Relaxed surfaces of BMn2Ir10Co8 (R-3m)

Miller indices refer to the conventional cell with roughly a = 5.4 Å, c = 32.6 Å. A slab's termination, or an adsorbate's site, needn't be the most stable one. Unless it was free, the lattice is the bulk crystal's, which may come from another functional.

A (0001) slab (2 B, 16 Co, 20 Ir and 4 Mn atoms), relaxed in r2SCAN:
42
Lattice="5.3822 0 0 0 9.3223 0 0 0 25.1209" pbc="T T F"
B 0 0.014 7.273
Mn 2.691 1.593 8.239
Mn 0 6.172 8.281
Ir 0 1.659 8.388
Ir 1.404 8.492 8.407
Ir 3.978 8.492 8.407
Ir 1.356 3.899 8.491
Ir 4.026 3.899 8.491
Ir 2.691 6.194 8.512
Co 0 0.033 10.395
Co 2.691 0.141 10.439
Co 1.349 2.312 10.492
Co 4.033 2.312 10.492
Co 0 4.606 10.525
Co 2.691 4.628 10.504
Co 1.272 6.968 10.478
Co 4.11 6.968 10.478
Ir 1.35 8.551 12.485
Ir 4.032 8.551 12.485
Ir 0 1.554 12.561
Ir 2.691 1.554 12.56
Ir 1.35 3.88 12.636
Ir 4.032 3.88 12.636
Ir 0 6.215 12.559
Ir 2.691 6.215 12.562
Co 1.35 0.795 14.63
Co 4.032 0.795 14.63
Co 1.268 5.463 14.643
Co 4.114 5.463 14.643
Co 0 7.824 14.595
Co 2.691 7.803 14.617
Co 2.691 2.967 14.682
Co 0 3.074 14.726
Ir 2.691 6.235 16.608
Ir 1.356 8.53 16.629
Ir 4.027 8.53 16.629
Ir 0 1.448 16.733
Ir 1.404 3.938 16.714
Ir 3.978 3.938 16.714
Mn 0 6.256 16.845
Mn 2.691 1.513 16.88
B 0 3.093 17.847

A (0001) slab with H2O added as an adsorbate (4 B, 32 Co, 2 H, 40 Ir, 8 Mn and 1 O atoms, net moment 0.1 μB), relaxed in r2SCAN with the first 50 atoms held:
87
Lattice="5.3822 9.3223 0 -5.3822 9.3223 0 0 0 25.1209" pbc="T T F"
B 0 0.014 6.023
B 0 9.336 6.023
Mn 0 6.172 7.031
Mn -2.691 10.915 6.989
Mn 2.691 10.915 6.989
Mn 0 15.495 7.031
Ir 0 1.659 7.138
Ir 0 10.981 7.138
Ir -1.356 3.899 7.241
Ir 1.356 3.899 7.241
Ir -3.978 8.492 7.157
Ir -1.404 8.492 7.157
Ir 1.404 8.492 7.157
Ir 3.978 8.492 7.157
Ir -1.356 13.221 7.241
Ir 1.356 13.221 7.241
Ir -2.691 6.194 7.262
Ir 2.691 6.194 7.262
Co 0 0.033 9.145
Co 0 9.355 9.145
Co -1.272 6.968 9.228
Co 1.272 6.968 9.228
Co -2.691 9.463 9.189
Co 2.691 9.463 9.189
Co -4.033 11.635 9.242
Co -1.349 11.635 9.242
Co 1.349 11.635 9.242
Co 4.033 11.635 9.242
Co -1.272 16.29 9.228
Co 1.272 16.29 9.228
Co 0 4.606 9.275
Co 0 13.928 9.275
Co -2.691 13.95 9.254
Co 2.691 13.95 9.254
Ir -4.032 8.551 11.235
Ir -1.35 8.551 11.235
Ir 1.35 8.551 11.235
Ir 4.032 8.551 11.235
Ir 0 1.554 11.311
Ir -2.691 6.215 11.312
Ir 0 6.215 11.309
Ir 2.691 6.215 11.312
Ir -2.691 10.876 11.31
Ir 0 10.876 11.311
Ir 2.691 10.876 11.31
Ir 0 15.537 11.309
Ir -1.35 3.88 11.386
Ir 1.35 3.88 11.386
Ir -1.35 13.202 11.386
Ir 1.35 13.202 11.386
Co -0.009 7.823 13.336
Co 0.009 17.145 13.336
Co -1.272 5.466 13.386
Co 1.274 5.463 13.388
Co -2.691 7.806 13.364
Co 2.691 7.802 13.357
Co -4.031 10.119 13.373
Co -1.351 10.119 13.373
Co 1.359 10.136 13.389
Co 4.023 10.136 13.389
Co -2.691 12.293 13.427
Co 2.691 12.291 13.44
Co -1.274 14.785 13.388
Co 1.272 14.789 13.386
Co 0.001 3.077 13.472
Co -0.001 12.399 13.472
Ir -2.691 6.24 15.351
Ir 2.691 6.243 15.352
Ir -4.028 8.529 15.373
Ir -1.354 8.529 15.373
Ir 1.344 8.52 15.36
Ir 4.039 8.52 15.36
Ir 0.01 1.447 15.479
Ir -1.402 3.948 15.454
Ir 1.405 3.941 15.457
Ir -0.01 10.769 15.479
Ir -1.405 13.263 15.457
Ir 1.402 13.271 15.454
Mn -0.001 6.256 15.59
Mn -2.691 10.834 15.625
Mn 0.001 15.578 15.59
Mn 2.691 10.837 15.766
B -0.001 3.095 16.585
B 0.001 12.417 16.585
O 2.691 10.557 17.973
H 1.92 10.011 18.176
H 3.462 10.011 18.176

A (0001) slab with NH3 added as an adsorbate (4 B, 32 Co, 3 H, 40 Ir, 8 Mn and 1 N atoms, net moment 0.6 μB), relaxed in r2SCAN with the first 50 atoms held:
88
Lattice="5.3822 9.3223 0 -5.3822 9.3223 0 0 0 25.1209" pbc="T T F"
B 0 0.014 6.023
B 0 9.336 6.023
Mn 0 6.172 7.031
Mn -2.691 10.915 6.989
Mn 2.691 10.915 6.989
Mn 0 15.495 7.031
Ir 0 1.659 7.138
Ir 0 10.981 7.138
Ir -1.356 3.899 7.241
Ir 1.356 3.899 7.241
Ir -3.978 8.492 7.157
Ir -1.404 8.492 7.157
Ir 1.404 8.492 7.157
Ir 3.978 8.492 7.157
Ir -1.356 13.221 7.241
Ir 1.356 13.221 7.241
Ir -2.691 6.194 7.262
Ir 2.691 6.194 7.262
Co 0 0.033 9.145
Co 0 9.355 9.145
Co -1.272 6.968 9.228
Co 1.272 6.968 9.228
Co -2.691 9.463 9.189
Co 2.691 9.463 9.189
Co -4.033 11.635 9.242
Co -1.349 11.635 9.242
Co 1.349 11.635 9.242
Co 4.033 11.635 9.242
Co -1.272 16.29 9.228
Co 1.272 16.29 9.228
Co 0 4.606 9.275
Co 0 13.928 9.275
Co -2.691 13.95 9.254
Co 2.691 13.95 9.254
Ir -4.032 8.551 11.235
Ir -1.35 8.551 11.235
Ir 1.35 8.551 11.235
Ir 4.032 8.551 11.235
Ir 0 1.554 11.311
Ir -2.691 6.215 11.312
Ir 0 6.215 11.309
Ir 2.691 6.215 11.312
Ir -2.691 10.876 11.31
Ir 0 10.876 11.311
Ir 2.691 10.876 11.31
Ir 0 15.537 11.309
Ir -1.35 3.88 11.386
Ir 1.35 3.88 11.386
Ir -1.35 13.202 11.386
Ir 1.35 13.202 11.386
Co -0.001 7.831 13.347
Co 0 17.15 13.346
Co -1.267 5.47 13.388
Co 1.268 5.469 13.388
Co -2.7 7.8 13.368
Co 2.699 7.8 13.368
Co -4.034 10.121 13.374
Co -1.346 10.115 13.376
Co 1.346 10.115 13.376
Co 4.033 10.121 13.374
Co -2.684 12.287 13.427
Co 2.684 12.287 13.427
Co -1.271 14.784 13.394
Co 1.271 14.784 13.394
Co 0 3.072 13.47
Co 0 12.404 13.482
Ir -2.674 6.231 15.359
Ir 2.674 6.231 15.359
Ir -1.363 8.529 15.382
Ir 1.362 8.528 15.381
Ir -4.029 8.553 15.38
Ir 4.028 8.553 15.38
Ir -0.001 1.472 15.489
Ir -1.392 3.931 15.461
Ir 1.392 3.931 15.462
Ir 0 10.766 15.487
Ir -1.417 13.261 15.472
Ir 1.416 13.261 15.472
Mn 0 6.253 15.566
Mn -2.695 10.842 15.601
Mn 2.694 10.841 15.6
Mn 0 15.589 15.581
B 0 12.413 16.594
B -0.001 3.105 16.735
N -0.003 3.142 18.319
H 0.039 4.106 18.647
H 0.801 2.636 18.687
H -0.853 2.711 18.682
